Relaxed structures from a DFT study of these cases, among others:
- the reaction Ga* + F* + HI(g) → GaI* + HF(g) at a top Ga atom (originally bonded to 5 F) on GaF3(01-12) at its fivefold site
- the reaction GaI* + 2 F* → Ga vacancy + GaF2I(g) at a top Ga atom (originally bonded to 5 F) on GaF3(01-12) at its fivefold site
- the reaction Ga* + 3 F* → Ga vacancy + GaF3(g) at a top Ga atom (originally bonded to 5 F) on GaF3(01-12) at its fivefold site
- the reaction Ga* + 3 F* + HI(g) → Ga vacancy + GaF2I(g) + HF(g) at a top Ga atom (originally bonded to 5 F) on GaF3(01-12) at its fivefold site
- the vacancy left by removing a top Ga atom (originally bonded to 5 F) and 3 F on GaF3(01-12) at its fivefold site
- the etch reaction GaF3(s) + HI(g) → GaF2I(g) + HF(g) of bulk GaF3 (R-3c)
- gaseous GaF2I
- the reaction Ga* + F* + SiI4(g) → GaI* + SiFI3(g) at a top Ga atom (originally bonded to 5 F) on GaF3(01-12) at its fivefold site

They can include metastable forms and reference structures, such as a clean host or a free molecule. Learned potentials proposed many of the starting structures, and made any amorphous part.

A slab (F143Ga48I), relaxed in r2SCAN+rVV10 with the first 56 atoms held:
192
Lattice="14.2072 0 0 0.9766 14.1736 0 0 0 30" pbc="T T F"
F 6.819 0.623 6
F 13.922 0.623 6
F 3.511 4.167 6.001
F 10.614 4.166 6
F 7.306 7.71 6
F 14.411 7.71 6
F 3.999 11.253 6
F 11.103 11.253 6
F 2.131 0.551 7.268
F 9.235 0.551 7.268
F 4.355 1.89 7.332
F 11.459 1.89 7.331
F 5.927 4.095 7.269
F 13.031 4.095 7.268
F 1.047 5.433 7.332
F 8.151 5.433 7.331
F 2.62 7.638 7.269
F 9.723 7.638 7.268
F 4.843 8.977 7.332
F 11.947 8.977 7.331
F 6.415 11.182 7.269
F 13.519 11.181 7.269
F 1.536 12.52 7.332
F 8.639 12.52 7.331
Ga 0.254 0.226 7.605
Ga 7.357 0.226 7.605
Ga 4.05 3.77 7.606
Ga 11.153 3.77 7.605
Ga 0.742 7.313 7.606
Ga 7.846 7.313 7.605
Ga 4.538 10.857 7.606
Ga 11.642 10.857 7.605
Ga 3.792 0.278 8.02
Ga 10.896 0.278 8.02
Ga 0.484 3.821 8.02
Ga 7.588 3.821 8.02
Ga 4.28 7.365 8.02
Ga 11.384 7.365 8.02
Ga 0.973 10.908 8.02
Ga 8.076 10.908 8.02
F 7.137 2.047 8.249
F 14.241 2.047 8.249
F 2.252 3.317 8.225
F 9.355 3.317 8.225
F 3.829 5.591 8.25
F 10.933 5.591 8.249
F 6.048 6.86 8.226
F 13.151 6.86 8.225
F 7.626 9.134 8.249
F 14.729 9.134 8.25
F 2.74 10.403 8.226
F 9.844 10.403 8.225
F 4.318 12.678 8.249
F 11.421 12.678 8.249
F 6.536 13.947 8.225
F 13.639 13.947 8.225
F 4.586 3.429 9.451
F 11.673 3.451 9.468
F 1.232 7.02 9.495
F 8.371 6.994 9.471
F 5.064 10.531 9.461
F 12.157 10.537 9.468
F 1.751 14.077 9.463
F 8.853 14.074 9.466
F 3.418 0.871 9.712
F 10.519 0.88 9.71
F 7.226 4.42 9.714
F 14.315 4.417 9.708
F 3.923 7.981 9.703
F 11.026 7.96 9.718
F 7.699 11.505 9.711
F 14.801 11.504 9.709
F 2.469 4.409 10.835
F 4.842 5.772 10.848
F 5.766 0.873 10.865
F 12.867 0.894 10.854
F 1.019 2.238 10.863
F 8.12 2.237 10.875
F 9.573 4.431 10.867
F 11.918 5.791 10.889
F 6.272 7.97 10.855
F 13.368 7.985 10.926
F 1.504 9.325 10.925
F 8.605 9.326 10.888
F 2.95 11.512 10.851
F 10.043 11.518 10.856
F 5.291 12.861 10.88
F 12.394 12.878 10.878
Ga 0.463 0.471 11.213
Ga 7.572 0.463 11.217
Ga 4.274 4.002 11.19
Ga 11.378 4.014 11.223
Ga 8.067 7.548 11.23
Ga 4.747 11.084 11.211
Ga 11.848 11.1 11.221
Ga 0.965 7.548 11.296
Ga 4.02 0.461 11.48
Ga 11.128 0.478 11.48
Ga 0.726 4.01 11.472
Ga 7.833 4.011 11.485
Ga 4.525 7.544 11.462
Ga 11.622 7.566 11.498
Ga 1.197 11.107 11.473
Ga 8.305 11.1 11.48
F 2.21 0.051 11.83
F 9.319 0.053 11.829
F 3.743 2.291 11.832
F 10.834 2.305 11.842
F 6.021 3.584 11.817
F 13.122 3.584 11.827
F 0.418 5.818 11.844
F 7.535 5.838 11.848
F 2.737 7.066 11.764
F 9.811 7.143 11.844
F 4.243 9.374 11.84
F 11.307 9.395 11.843
F 6.497 10.678 11.828
F 13.593 10.692 11.83
F 0.899 12.943 11.821
F 8.016 12.928 11.844
F 0.097 1.125 12.98
F 7.199 1.1 12.989
F 3.907 4.634 12.951
F 11.016 4.653 12.997
F 7.691 8.186 13.013
F 4.376 11.697 12.996
F 11.451 11.746 12.983
F 0.662 8.098 13.083
F 4.543 0.08 13.235
F 11.669 0.142 13.238
F 1.277 3.663 13.224
F 8.389 3.664 13.236
F 5.129 7.223 13.206
F 1.751 10.838 13.218
F 8.829 10.755 13.244
F 12.128 7.232 13.266
F 3.027 8.225 14.091
F 9.577 1.021 14.434
F 4.886 2.37 14.394
F 6.299 4.483 14.419
F 1.633 5.977 14.443
F 6.721 11.622 14.434
F 13.816 11.736 14.397
F 2.481 1.036 14.46
F 11.959 2.456 14.483
F 13.404 4.575 14.454
F 8.557 5.989 14.503
F 12.412 9.555 14.476
F 2.024 13.121 14.464
F 9.132 13.059 14.476
Ga 4.496 4.15 14.61
F 10.037 8.064 14.567
Ga 0.667 0.743 14.674
Ga 7.78 0.684 14.673
Ga 11.6 4.257 14.685
Ga 8.212 7.782 14.72
Ga 4.918 11.348 14.698
Ga 12.031 11.346 14.673
F 5.285 9.525 14.764
Ga 1.316 7.795 14.856
Ga 4.631 7.723 15.026
Ga 4.279 0.661 15.086
Ga 11.376 0.689 15.093
Ga 8.083 4.193 15.104
Ga 1.014 4.261 15.072
Ga 11.918 7.773 15.121
Ga 8.537 11.304 15.092
Ga 1.395 11.378 15.058
F 2.865 3.743 15.345
F 4.386 5.835 15.328
F 0.902 9.57 15.3
F 6.134 0.22 15.36
F 13.233 0.281 15.378
F 0.531 2.408 15.438
F 9.94 3.816 15.375
F 13.774 7.346 15.376
F 6.507 7.404 15.437
F 3.26 10.936 15.382
F 10.39 10.888 15.387
F 11.877 13.016 15.444
F 7.636 2.345 15.455
F 11.454 5.915 15.468
F 8.073 9.459 15.462
F 4.794 13.008 15.478
F 3.964 1.275 16.684
F 10.998 1.256 16.694
F 0.688 4.823 16.689
F 7.691 4.761 16.704
F 11.588 8.349 16.731
F 1.047 11.931 16.675
F 8.139 11.863 16.692
I 3.023 7.887 17.111

A slab (F143Ga48I), relaxed in r2SCAN+rVV10 with the first 56 atoms held:
192
Lattice="14.2072 0 0 0.9766 14.1736 0 0 0 30" pbc="T T F"
F 6.819 0.623 6
F 13.922 0.623 6
F 3.511 4.167 6.001
F 10.614 4.166 6
F 7.306 7.71 6
F 14.411 7.71 6
F 3.999 11.253 6
F 11.103 11.253 6
F 2.131 0.551 7.268
F 9.235 0.551 7.268
F 4.355 1.89 7.332
F 11.459 1.89 7.331
F 5.927 4.095 7.269
F 13.031 4.095 7.268
F 1.047 5.433 7.332
F 8.151 5.433 7.331
F 2.62 7.638 7.269
F 9.723 7.638 7.268
F 4.843 8.977 7.332
F 11.947 8.977 7.331
F 6.415 11.182 7.269
F 13.519 11.181 7.269
F 1.536 12.52 7.332
F 8.639 12.52 7.331
Ga 0.254 0.226 7.605
Ga 7.357 0.226 7.605
Ga 4.05 3.77 7.606
Ga 11.153 3.77 7.605
Ga 0.742 7.313 7.606
Ga 7.846 7.313 7.605
Ga 4.538 10.857 7.606
Ga 11.642 10.857 7.605
Ga 3.792 0.278 8.02
Ga 10.896 0.278 8.02
Ga 0.484 3.821 8.02
Ga 7.588 3.821 8.02
Ga 4.28 7.365 8.02
Ga 11.384 7.365 8.02
Ga 0.973 10.908 8.02
Ga 8.076 10.908 8.02
F 7.137 2.047 8.249
F 14.241 2.047 8.249
F 2.252 3.317 8.225
F 9.355 3.317 8.225
F 3.829 5.591 8.25
F 10.933 5.591 8.249
F 6.048 6.86 8.226
F 13.151 6.86 8.225
F 7.626 9.134 8.249
F 14.729 9.134 8.25
F 2.74 10.403 8.226
F 9.844 10.403 8.225
F 4.318 12.678 8.249
F 11.421 12.678 8.249
F 6.536 13.947 8.225
F 13.639 13.947 8.225
F 4.574 3.45 9.468
F 11.667 3.436 9.458
F 1.218 7.042 9.537
F 8.381 6.993 9.467
F 5.068 10.541 9.462
F 12.155 10.528 9.473
F 1.749 14.069 9.459
F 8.854 14.081 9.468
F 3.42 0.881 9.709
F 10.515 0.872 9.711
F 7.216 4.432 9.708
F 14.318 4.409 9.709
F 3.934 7.964 9.713
F 10.984 8.027 9.675
F 7.712 11.516 9.71
F 14.794 11.483 9.715
F 11.899 5.784 10.81
F 2.945 11.516 10.833
F 5.77 0.892 10.861
F 12.86 0.883 10.852
F 1.012 2.23 10.858
F 8.119 2.25 10.874
F 2.465 4.421 10.864
F 9.564 4.434 10.855
F 4.843 5.78 10.869
F 6.285 7.99 10.881
F 13.381 7.992 10.927
F 8.619 9.338 10.873
F 10.055 11.508 10.87
F 5.302 12.879 10.87
F 12.387 12.867 10.892
F 1.495 9.308 10.979
Ga 0.464 0.461 11.209
Ga 7.569 0.476 11.219
Ga 4.267 4.019 11.223
Ga 11.367 4.005 11.206
Ga 8.076 7.561 11.217
Ga 4.744 11.101 11.214
Ga 11.857 11.091 11.225
Ga 0.975 7.538 11.394
Ga 11.624 7.565 11.368
Ga 4.023 0.475 11.481
Ga 11.124 0.474 11.481
Ga 0.721 3.997 11.48
Ga 7.819 4.024 11.473
Ga 4.53 7.555 11.485
Ga 1.207 11.099 11.48
Ga 8.304 11.112 11.481
F 2.215 0.05 11.821
F 9.313 0.056 11.831
F 3.74 2.304 11.839
F 10.822 2.302 11.84
F 6.021 3.601 11.834
F 13.103 3.574 11.802
F 14.596 5.799 11.845
F 7.55 5.857 11.845
F 2.753 7.077 11.83
F 9.839 7.151 11.817
F 4.221 9.388 11.819
F 6.503 10.69 11.821
F 13.593 10.684 11.841
F 0.895 12.932 11.814
F 8.018 12.94 11.845
F 11.334 9.368 11.867
F 0.083 1.086 12.971
F 7.209 1.122 12.992
F 3.906 4.65 12.999
F 10.993 4.655 12.975
F 7.832 8.216 13.01
F 11.452 11.689 13.008
F 4.384 11.759 12.972
F 12.137 7.135 13.122
F 11.64 0.113 13.239
F 4.58 0.152 13.234
F 1.254 3.616 13.224
F 8.364 3.688 13.233
F 5.134 7.21 13.21
F 0.685 8.002 13.208
F 1.772 10.827 13.214
F 8.847 10.785 13.245
F 13.342 4.599 14.332
F 5.387 9.558 14.316
F 2.477 1.018 14.425
F 11.977 2.421 14.442
F 8.732 6.008 14.409
F 3.057 8.139 14.396
F 6.752 11.692 14.449
F 13.799 11.657 14.414
F 9.576 1.039 14.464
F 4.825 2.469 14.511
F 6.275 4.564 14.489
F 1.486 5.907 14.454
F 2.037 13.065 14.453
F 9.127 13.096 14.503
Ga 0.673 0.676 14.658
Ga 7.772 0.728 14.687
Ga 11.593 4.209 14.653
Ga 4.448 4.274 14.705
Ga 8.272 7.764 14.72
F 12.326 9.483 14.724
Ga 4.943 11.313 14.662
Ga 12.03 11.362 14.705
Ga 11.947 7.636 14.861
F 10.151 8.089 14.943
Ga 4.261 0.682 15.093
Ga 11.386 0.683 15.098
Ga 0.943 4.213 15.077
Ga 8.089 4.245 15.073
Ga 1.344 7.702 15.148
Ga 4.79 7.822 15.058
Ga 1.444 11.303 15.073
Ga 8.522 11.339 15.092
F 6.648 7.267 15.337
F 0.867 9.547 15.255
F 13.226 0.22 15.35
F 6.13 0.283 15.383
F 0.511 2.338 15.395
F 2.808 3.829 15.423
F 9.955 3.795 15.355
F 4.341 5.965 15.434
F 8.106 9.457 15.412
F 3.309 10.858 15.366
F 10.387 10.912 15.409
F 4.794 12.996 15.414
F 7.636 2.406 15.452
F 11.416 5.92 15.451
F 13.573 7.354 15.517
F 11.873 13.024 15.474
F 4.778 8.587 16.624
F 3.893 1.217 16.706
F 11.038 1.287 16.692
F 14.508 4.581 16.654
F 7.836 4.9 16.665
F 8.184 11.843 16.722
F 1.064 11.923 16.656
I 1.87 7.385 17.567

A slab (F143Ga48I), relaxed in r2SCAN+rVV10 with the first 56 atoms held:
192
Lattice="14.2072 0 0 0.9766 14.1736 0 0 0 30" pbc="T T F"
F 6.819 0.623 6
F 13.922 0.623 6
F 3.511 4.167 6.001
F 10.614 4.166 6
F 7.306 7.71 6
F 14.411 7.71 6
F 3.999 11.253 6
F 11.103 11.253 6
F 2.131 0.551 7.268
F 9.235 0.551 7.268
F 4.355 1.89 7.332
F 11.459 1.89 7.331
F 5.927 4.095 7.269
F 13.031 4.095 7.268
F 1.047 5.433 7.332
F 8.151 5.433 7.331
F 2.62 7.638 7.269
F 9.723 7.638 7.268
F 4.843 8.977 7.332
F 11.947 8.977 7.331
F 6.415 11.182 7.269
F 13.519 11.181 7.269
F 1.536 12.52 7.332
F 8.639 12.52 7.331
Ga 0.254 0.226 7.605
Ga 7.357 0.226 7.605
Ga 4.05 3.77 7.606
Ga 11.153 3.77 7.605
Ga 0.742 7.313 7.606
Ga 7.846 7.313 7.605
Ga 4.538 10.857 7.606
Ga 11.642 10.857 7.605
Ga 3.792 0.278 8.02
Ga 10.896 0.278 8.02
Ga 0.484 3.821 8.02
Ga 7.588 3.821 8.02
Ga 4.28 7.365 8.02
Ga 11.384 7.365 8.02
Ga 0.973 10.908 8.02
Ga 8.076 10.908 8.02
F 7.137 2.047 8.249
F 14.241 2.047 8.249
F 2.252 3.317 8.225
F 9.355 3.317 8.225
F 3.829 5.591 8.25
F 10.933 5.591 8.249
F 6.048 6.86 8.226
F 13.151 6.86 8.225
F 7.626 9.134 8.249
F 14.729 9.134 8.25
F 2.74 10.403 8.226
F 9.844 10.403 8.225
F 4.318 12.678 8.249
F 11.421 12.678 8.249
F 6.536 13.947 8.225
F 13.639 13.947 8.225
F 4.572 3.444 9.467
F 11.661 3.435 9.47
F 1.207 7.038 9.533
F 8.373 6.992 9.46
F 5.069 10.546 9.463
F 12.157 10.533 9.466
F 1.759 14.068 9.456
F 8.862 14.081 9.473
F 3.427 0.878 9.714
F 10.463 0.933 9.671
F 7.223 4.421 9.712
F 14.319 4.396 9.715
F 3.925 7.966 9.707
F 11.039 7.968 9.715
F 7.711 11.526 9.708
F 14.798 11.495 9.712
F 12.87 0.886 10.803
F 6.267 7.984 10.843
F 2.947 11.529 10.84
F 12.381 12.877 10.814
F 5.784 0.897 10.885
F 1.015 2.217 10.878
F 8.127 2.244 10.884
F 2.462 4.404 10.864
F 9.57 4.408 10.877
F 4.843 5.77 10.867
F 11.903 5.773 10.893
F 8.612 9.346 10.863
F 10.052 11.539 10.867
F 5.305 12.883 10.871
F 13.371 7.987 10.982
F 1.493 9.318 10.952
Ga 0.472 0.455 11.206
Ga 7.58 0.473 11.224
Ga 4.268 4.015 11.224
Ga 11.377 4.005 11.225
Ga 8.059 7.565 11.209
Ga 4.745 11.101 11.217
Ga 11.85 11.093 11.217
Ga 11.122 0.478 11.359
Ga 0.97 7.538 11.383
Ga 4.029 0.473 11.485
Ga 0.722 3.997 11.489
Ga 7.816 4.025 11.484
Ga 4.526 7.553 11.479
Ga 11.617 7.563 11.49
Ga 1.208 11.095 11.476
Ga 8.308 11.11 11.476
F 2.215 0.049 11.835
F 9.345 0.071 11.841
F 3.741 2.297 11.843
F 13.11 3.542 11.801
F 6.018 3.584 11.831
F 7.534 5.85 11.841
F 2.753 7.062 11.799
F 9.8 7.138 11.803
F 4.219 9.391 11.813
F 11.295 9.404 11.842
F 6.506 10.703 11.827
F 13.589 10.715 11.84
F 15.096 12.939 11.809
F 10.86 2.268 11.866
F 14.603 5.79 11.857
F 8.031 12.946 11.85
F 7.3 1.121 13.022
F 14.246 1.058 12.996
F 10.972 4.548 13.022
F 3.89 4.634 13
F 7.719 8.22 12.973
F 4.398 11.769 12.974
F 11.49 11.79 12.988
F 11.698 0.083 13.118
F 4.617 0.156 13.233
F 1.242 3.574 13.233
F 8.352 3.68 13.245
F 5.11 7.2 13.205
F 12.063 7.164 13.235
F 0.758 8.04 13.169
F 8.859 10.791 13.241
F 1.774 10.857 13.217
F 13.302 4.42 14.336
F 5.382 9.561 14.288
F 2.509 1.039 14.366
F 6.25 4.567 14.443
F 1.516 5.865 14.418
F 3.045 8.134 14.405
F 12.428 9.53 14.387
F 13.832 11.771 14.423
F 9.179 13.111 14.441
F 4.838 2.469 14.53
F 8.671 5.989 14.473
F 10.063 8.133 14.454
F 6.775 11.687 14.5
F 2.033 13.091 14.485
Ga 0.723 0.69 14.656
Ga 7.761 0.689 14.729
Ga 4.431 4.279 14.71
Ga 11.541 4.272 14.736
Ga 8.275 7.804 14.667
Ga 4.959 11.307 14.662
Ga 12.086 11.3 14.651
Ga 11.468 0.542 14.869
F 9.665 0.996 14.87
F 11.87 2.356 14.878
Ga 4.268 0.683 15.086
Ga 0.939 4.219 15.075
Ga 8.035 4.263 15.079
Ga 1.288 7.685 15.111
Ga 4.777 7.828 15.059
Ga 11.884 7.775 15.09
Ga 1.453 11.287 15.089
Ga 8.57 11.32 15.092
F 13.632 7.235 15.245
F 6.65 7.316 15.318
F 0.838 9.561 15.251
F 6.123 0.243 15.409
F 13.204 0.252 15.418
F 0.543 2.301 15.443
F 7.631 2.37 15.434
F 2.801 3.811 15.434
F 9.895 3.793 15.4
F 4.351 5.963 15.449
F 8.121 9.489 15.44
F 3.316 10.87 15.367
F 10.453 10.94 15.38
F 4.786 13.001 15.394
F 11.376 5.917 15.496
F 11.94 13.048 15.499
F 14.472 4.54 16.647
F 4.776 8.631 16.607
F 3.864 1.207 16.694
F 7.693 4.761 16.709
F 11.494 8.424 16.659
F 1.076 11.944 16.66
F 8.317 11.978 16.684
I 1.841 7.371 17.528

A slab (F143Ga48I), relaxed in r2SCAN+rVV10 with the first 56 atoms held:
192
Lattice="14.2072 0 0 0.9766 14.1736 0 0 0 30" pbc="T T F"
F 6.819 0.623 6
F 13.922 0.623 6
F 3.511 4.167 6.001
F 10.614 4.166 6
F 7.306 7.71 6
F 14.411 7.71 6
F 3.999 11.253 6
F 11.103 11.253 6
F 2.131 0.551 7.268
F 9.235 0.551 7.268
F 4.355 1.89 7.332
F 11.459 1.89 7.331
F 5.927 4.095 7.269
F 13.031 4.095 7.268
F 1.047 5.433 7.332
F 8.151 5.433 7.331
F 2.62 7.638 7.269
F 9.723 7.638 7.268
F 4.843 8.977 7.332
F 11.947 8.977 7.331
F 6.415 11.182 7.269
F 13.519 11.181 7.269
F 1.536 12.52 7.332
F 8.639 12.52 7.331
Ga 0.254 0.226 7.605
Ga 7.357 0.226 7.605
Ga 4.05 3.77 7.606
Ga 11.153 3.77 7.605
Ga 0.742 7.313 7.606
Ga 7.846 7.313 7.605
Ga 4.538 10.857 7.606
Ga 11.642 10.857 7.605
Ga 3.792 0.278 8.02
Ga 10.896 0.278 8.02
Ga 0.484 3.821 8.02
Ga 7.588 3.821 8.02
Ga 4.28 7.365 8.02
Ga 11.384 7.365 8.02
Ga 0.973 10.908 8.02
Ga 8.076 10.908 8.02
F 7.137 2.047 8.249
F 14.241 2.047 8.249
F 2.252 3.317 8.225
F 9.355 3.317 8.225
F 3.829 5.591 8.25
F 10.933 5.591 8.249
F 6.048 6.86 8.226
F 13.151 6.86 8.225
F 7.626 9.134 8.249
F 14.729 9.134 8.25
F 2.74 10.403 8.226
F 9.844 10.403 8.225
F 4.318 12.678 8.249
F 11.421 12.678 8.249
F 6.536 13.947 8.225
F 13.639 13.947 8.225
F 4.582 3.432 9.454
F 11.685 3.427 9.455
F 1.24 7.021 9.499
F 8.336 7.019 9.489
F 5.058 10.536 9.466
F 12.162 10.544 9.465
F 1.75 14.075 9.464
F 8.853 14.075 9.465
F 3.413 0.871 9.712
F 10.516 0.868 9.714
F 7.22 4.417 9.71
F 14.323 4.413 9.713
F 3.932 7.978 9.709
F 11.032 7.994 9.695
F 7.702 11.498 9.715
F 14.799 11.501 9.711
F 2.473 4.411 10.847
F 9.579 4.408 10.842
F 11.95 5.769 10.831
F 5.76 0.88 10.86
F 12.861 0.882 10.859
F 1.019 2.236 10.868
F 8.123 2.237 10.869
F 4.841 5.778 10.856
F 6.273 7.985 10.899
F 13.382 7.976 10.896
F 1.504 9.322 10.943
F 8.616 9.324 10.941
F 2.941 11.513 10.854
F 10.046 11.514 10.87
F 5.282 12.865 10.892
F 12.383 12.865 10.907
Ga 0.461 0.469 11.212
Ga 7.566 0.468 11.214
Ga 4.281 4.009 11.195
Ga 11.385 4.008 11.197
Ga 4.74 11.085 11.217
Ga 11.847 11.086 11.222
Ga 0.966 7.544 11.307
Ga 8.064 7.546 11.291
Ga 11.626 7.54 11.444
Ga 4.017 0.469 11.481
Ga 11.12 0.473 11.485
Ga 0.731 4.008 11.48
Ga 7.836 4.011 11.475
Ga 4.526 7.551 11.476
Ga 1.194 11.105 11.475
Ga 8.297 11.103 11.486
F 9.834 7.036 11.718
F 2.207 0.055 11.834
F 9.309 0.057 11.839
F 3.741 2.298 11.837
F 10.84 2.302 11.839
F 6.024 3.575 11.817
F 13.125 3.579 11.826
F 2.735 7.074 11.782
F 11.352 9.371 11.823
F 6.486 10.684 11.831
F 13.593 10.689 11.833
F 0.899 12.941 11.827
F 8.004 12.939 11.833
F 0.423 5.816 11.854
F 7.522 5.818 11.854
F 4.226 9.381 11.852
F 0.086 1.124 12.979
F 7.192 1.129 12.981
F 3.917 4.651 12.959
F 11.028 4.661 12.966
F 4.339 11.704 13
F 11.436 11.669 13.021
F 0.64 8.097 13.109
F 7.745 8.109 13.086
F 4.545 0.1 13.241
F 11.643 0.107 13.244
F 1.281 3.664 13.238
F 8.422 3.683 13.226
F 5.125 7.231 13.22
F 12.216 7.183 13.181
F 1.72 10.828 13.234
F 8.815 10.827 13.254
F 10.134 8.305 13.883
F 3.013 8.168 14.169
F 2.475 1.034 14.442
F 4.894 2.402 14.404
F 11.98 2.421 14.402
F 6.337 4.525 14.385
F 6.672 11.673 14.388
F 13.751 11.657 14.402
F 9.577 1.045 14.455
F 13.41 4.535 14.467
F 1.507 5.993 14.498
F 8.727 6.029 14.499
F 2.003 13.107 14.457
F 9.104 13.121 14.477
Ga 4.532 4.184 14.612
Ga 11.612 4.208 14.636
Ga 0.665 0.732 14.666
Ga 7.765 0.748 14.672
Ga 4.878 11.374 14.706
Ga 11.963 11.379 14.738
Ga 8.505 7.844 14.816
F 5.268 9.564 14.809
Ga 11.651 7.729 14.942
Ga 1.237 7.799 14.898
F 12.253 9.546 14.935
Ga 4.719 7.73 15.049
Ga 4.273 0.687 15.087
Ga 11.379 0.704 15.088
Ga 1.016 4.231 15.099
Ga 8.123 4.262 15.072
Ga 1.361 11.373 15.061
Ga 8.461 11.386 15.083
F 2.879 3.789 15.337
F 0.862 9.567 15.336
F 6.126 0.274 15.376
F 13.23 0.267 15.365
F 7.64 2.407 15.445
F 9.972 3.792 15.36
F 4.449 5.845 15.375
F 11.473 5.888 15.395
F 6.618 7.464 15.408
F 13.54 7.466 15.417
F 8.127 9.535 15.428
F 3.221 10.959 15.402
F 0.54 2.383 15.457
F 10.311 11.017 15.464
F 4.774 13.034 15.489
F 11.881 13.054 15.496
F 10.115 7.815 16.12
F 3.932 1.314 16.675
F 11.061 1.336 16.68
F 0.666 4.764 16.723
F 7.734 4.814 16.676
F 0.972 11.943 16.663
F 8.007 11.944 16.672
I 3.016 7.872 17.131
